Relaxed structures: LiLuSTe

In LiLuSTe, one Te atom in 9 was replaced by Cl, As or I. All runs used one cell of 36 atoms, in which the atoms and the lattice relaxed.

LiLuSTe (P3m1), relaxed in r2SCAN:
{"group": "P3m1", "cell": {"a": 4.132, "c": 6.921}, "sites": [["Li", "1a", 0, 0, 0.9996], ["Lu", "1c", "2/3", "1/3", 0.4785], ["S", "1a", 0, 0, 0.6539], ["Te", "1b", "1/3", "2/3", 0.2016]]}

LiLuSTe (P3m1), relaxed in r2SCAN+D3(BJ):
{"group": "P3m1", "cell": {"a": 4.108, "c": 6.846}, "sites": [["Li", "1a", 0, 0, 0.0007], ["Lu", "1c", "2/3", "1/3", 0.4785], ["S", "1a", 0, 0, 0.6556], ["Te", "1b", "1/3", "2/3", 0.1988]]}

Cl substituting for Te in LiLuSTe (P3m1), 1 in 9, spin-polarized, relaxed in r2SCAN:
{"group": "R3m", "cell": {"a": 12.299, "c": 20.762}, "sites": [["Cl", "3a", 0, 0, 0.3021], ["Li", "9b", 0.1076, 0.2152, 0.224], ["Li", "9b", 0.11, 0.555, 0.2214], ["Li", "9b", 0.1105, 0.2211, 0.8867], ["Lu", "9b", 0.2188, 0.4376, 0.0509], ["Lu", "9b", 0.2212, 0.1106, 0.0464], ["Lu", "9b", 0.2216, 0.1108, 0.7135], ["S", "9b", 0.1093, 0.2187, 0.1095], ["S", "9b", 0.1104, 0.2207, 0.4398], ["S", "9b", 0.1104, 0.5552, 0.4394], ["Te", "3a", 0, 0, 0.6206], ["Te", "3a", 0, 0, 0.9541], ["Te", "18c", 0.0044, 0.3366, 0.9549]]}

Cl substituting for Te in LiLuSTe (P3m1), 1 in 9, spin-polarized, relaxed in PBEsol (doubtful):
{"group": "R3m", "cell": {"a": 12.148, "c": 20.617}, "sites": [["Cl", "3a", 0, 0, 0.3008], ["Li", "9b", 0.1048, 0.2095, 0.2253], ["Li", "9b", 0.11, 0.555, 0.2211], ["Li", "9b", 0.1104, 0.2209, 0.8867], ["Lu", "9b", 0.2184, 0.4368, 0.0507], ["Lu", "9b", 0.221, 0.1105, 0.0465], ["Lu", "9b", 0.2216, 0.1108, 0.7134], ["S", "9b", 0.1092, 0.2184, 0.1101], ["S", "9b", 0.1102, 0.2205, 0.4394], ["S", "9b", 0.1104, 0.5552, 0.4394], ["Te", "3a", 0, 0, 0.6204], ["Te", "3a", 0, 0, 0.9541], ["Te", "18c", 0.004, 0.3362, 0.9546]]}

Cl substituting for Te in LiLuSTe (P3m1), 1 in 9, spin-polarized, relaxed in r2SCAN+D3(BJ):
{"group": "R3m", "cell": {"a": 12.228, "c": 20.49}, "sites": [["Cl", "3a", 0, 0, 0.2985], ["Li", "9b", 0.1035, 0.2071, 0.2261], ["Li", "9b", 0.1097, 0.5548, 0.2215], ["Li", "9b", 0.1105, 0.221, 0.8871], ["Lu", "9b", 0.2178, 0.4357, 0.0511], ["Lu", "9b", 0.2211, 0.1105, 0.0464], ["Lu", "9b", 0.2215, 0.1108, 0.7133], ["S", "9b", 0.1089, 0.2177, 0.1109], ["S", "9b", 0.1101, 0.2202, 0.4397], ["S", "9b", 0.1104, 0.5552, 0.4399], ["Te", "3a", 0, 0, 0.6194], ["Te", "3a", 0, 0, 0.9531], ["Te", "18c", 0.0044, 0.3367, 0.9536]]}

As substituting for Te in LiLuSTe (P3m1), 1 in 9, relaxed in r2SCAN:
{"group": "R3m", "cell": {"a": 12.276, "c": 20.836}, "sites": [["As", "3a", 0, 0, 0.2983], ["Li", "9b", 0.098, 0.1961, 0.2242], ["Li", "9b", 0.11, 0.555, 0.5541], ["Li", "9b", 0.1105, 0.5552, 0.2212], ["Lu", "9b", 0.2138, 0.1069, 0.3797], ["Lu", "9b", 0.2207, 0.1103, 0.0492], ["Lu", "9b", 0.222, 0.4439, 0.3816], ["S", "9b", 0.1084, 0.5542, 0.1079], ["S", "9b", 0.1101, 0.5551, 0.774], ["S", "9b", 0.1111, 0.5555, 0.4399], ["Te", "3a", 0, 0, 0.622], ["Te", "3a", 0, 0, 0.9549], ["Te", "18c", 0.0006, 0.3324, 0.2883]]}

As substituting for Te in LiLuSTe (P3m1), 1 in 9, relaxed in PBEsol:
{"group": "R3m", "cell": {"a": 12.122, "c": 20.734}, "sites": [["As", "3a", 0, 0, 0.965], ["Li", "9b", 0.0979, 0.1957, 0.8908], ["Li", "9b", 0.1099, 0.5549, 0.2207], ["Li", "9b", 0.1104, 0.5552, 0.8877], ["Lu", "9b", 0.214, 0.107, 0.0463], ["Lu", "9b", 0.2207, 0.1104, 0.7159], ["Lu", "9b", 0.222, 0.444, 0.0484], ["S", "9b", 0.1084, 0.5542, 0.7746], ["S", "9b", 0.1095, 0.5547, 0.4407], ["S", "9b", 0.111, 0.5555, 0.1067], ["Te", "3a", 0, 0, 0.2887], ["Te", "3a", 0, 0, 0.6217], ["Te", "18c", 0.0008, 0.3349, 0.6216]]}

As substituting for Te in LiLuSTe (P3m1), 1 in 9, relaxed in r2SCAN+D3(BJ):
{"group": "R3m", "cell": {"a": 12.199, "c": 20.63}, "sites": [["As", "3a", 0, 0, 0.298], ["Li", "9b", 0.0977, 0.1954, 0.2243], ["Li", "9b", 0.1099, 0.555, 0.5544], ["Li", "9b", 0.1103, 0.5551, 0.2217], ["Lu", "9b", 0.214, 0.107, 0.38], ["Lu", "9b", 0.2208, 0.1104, 0.049], ["Lu", "9b", 0.222, 0.444, 0.3816], ["S", "9b", 0.1082, 0.5541, 0.1086], ["S", "9b", 0.1101, 0.555, 0.7745], ["S", "9b", 0.111, 0.5555, 0.4404], ["Te", "3a", 0, 0, 0.621], ["Te", "3a", 0, 0, 0.9539], ["Te", "18c", 0.0007, 0.3321, 0.2874]]}

As substituting for Te in LiLuSTe (P3m1), 1 in 9, relaxed in HSE06:
{"group": "R3m", "cell": {"a": 12.295, "c": 20.831}, "sites": [["As", "3a", 0, 0, 0.2975], ["Li", "9b", 0.0982, 0.1965, 0.2239], ["Li", "9b", 0.1098, 0.5549, 0.5542], ["Li", "9b", 0.1106, 0.5553, 0.2215], ["Lu", "9b", 0.2143, 0.1071, 0.3801], ["Lu", "9b", 0.2207, 0.1104, 0.049], ["Lu", "9b", 0.222, 0.444, 0.3817], ["S", "9b", 0.1084, 0.5542, 0.1084], ["S", "9b", 0.1103, 0.5551, 0.7741], ["S", "9b", 0.1109, 0.5555, 0.4402], ["Te", "3a", 0, 0, 0.6217], ["Te", "3a", 0, 0, 0.9544], ["Te", "18c", 0.0007, 0.3322, 0.2879]]}

I substituting for Te in LiLuSTe (P3m1), 1 in 9, spin-polarized, relaxed in r2SCAN:
{"group": "R3m", "cell": {"a": 12.367, "c": 20.86}, "sites": [["I", "3a", 0, 0, 0.2862], ["Li", "9b", 0.0926, 0.5463, 0.8873], ["Li", "9b", 0.1101, 0.2202, 0.888], ["Li", "9b", 0.1108, 0.5554, 0.2214], ["Lu", "9b", 0.2178, 0.4357, 0.0511], ["Lu", "9b", 0.2215, 0.1107, 0.7147], ["Lu", "9b", 0.2221, 0.4442, 0.7143], ["S", "9b", 0.1096, 0.2192, 0.1089], ["S", "9b", 0.1099, 0.2198, 0.4394], ["S", "9b", 0.111, 0.5555, 0.4405], ["Te", "3a", 0, 0, 0.6222], ["Te", "3a", 0, 0, 0.9564], ["Te", "18c", 0.0017, 0.3336, 0.9565]]}

I substituting for Te in LiLuSTe (P3m1), 1 in 9, spin-polarized, relaxed in PBEsol:
{"group": "R3m", "cell": {"a": 12.212, "c": 20.758}, "sites": [["I", "3a", 0, 0, 0.9536], ["Li", "9b", 0.0931, 0.5466, 0.554], ["Li", "9b", 0.11, 0.22, 0.5545], ["Li", "9b", 0.1106, 0.5553, 0.8881], ["Lu", "9b", 0.2179, 0.4359, 0.7178], ["Lu", "9b", 0.2215, 0.1108, 0.3812], ["Lu", "9b", 0.2221, 0.4442, 0.3809], ["S", "9b", 0.1094, 0.2187, 0.7757], ["S", "9b", 0.11, 0.22, 0.1062], ["S", "9b", 0.1111, 0.5555, 0.1072], ["Te", "3a", 0, 0, 0.2887], ["Te", "3a", 0, 0, 0.6231], ["Te", "18c", 0.0017, 0.3334, 0.6231]]}

I substituting for Te in LiLuSTe (P3m1), 1 in 9, spin-polarized, relaxed in r2SCAN+D3(BJ):
{"group": "R3m", "cell": {"a": 12.291, "c": 20.651}, "sites": [["I", "3a", 0, 0, 0.9518], ["Li", "9b", 0.0937, 0.5469, 0.5546], ["Li", "9b", 0.1101, 0.2201, 0.555], ["Li", "9b", 0.1107, 0.5553, 0.8884], ["Lu", "9b", 0.2179, 0.4357, 0.7177], ["Lu", "9b", 0.2215, 0.1107, 0.3813], ["Lu", "9b", 0.2221, 0.4442, 0.381], ["S", "9b", 0.1095, 0.219, 0.7762], ["S", "9b", 0.1099, 0.2198, 0.1066], ["S", "9b", 0.111, 0.5555, 0.1077], ["Te", "3a", 0, 0, 0.2879], ["Te", "3a", 0, 0, 0.6222], ["Te", "18c", 0.0016, 0.3334, 0.6223]]}
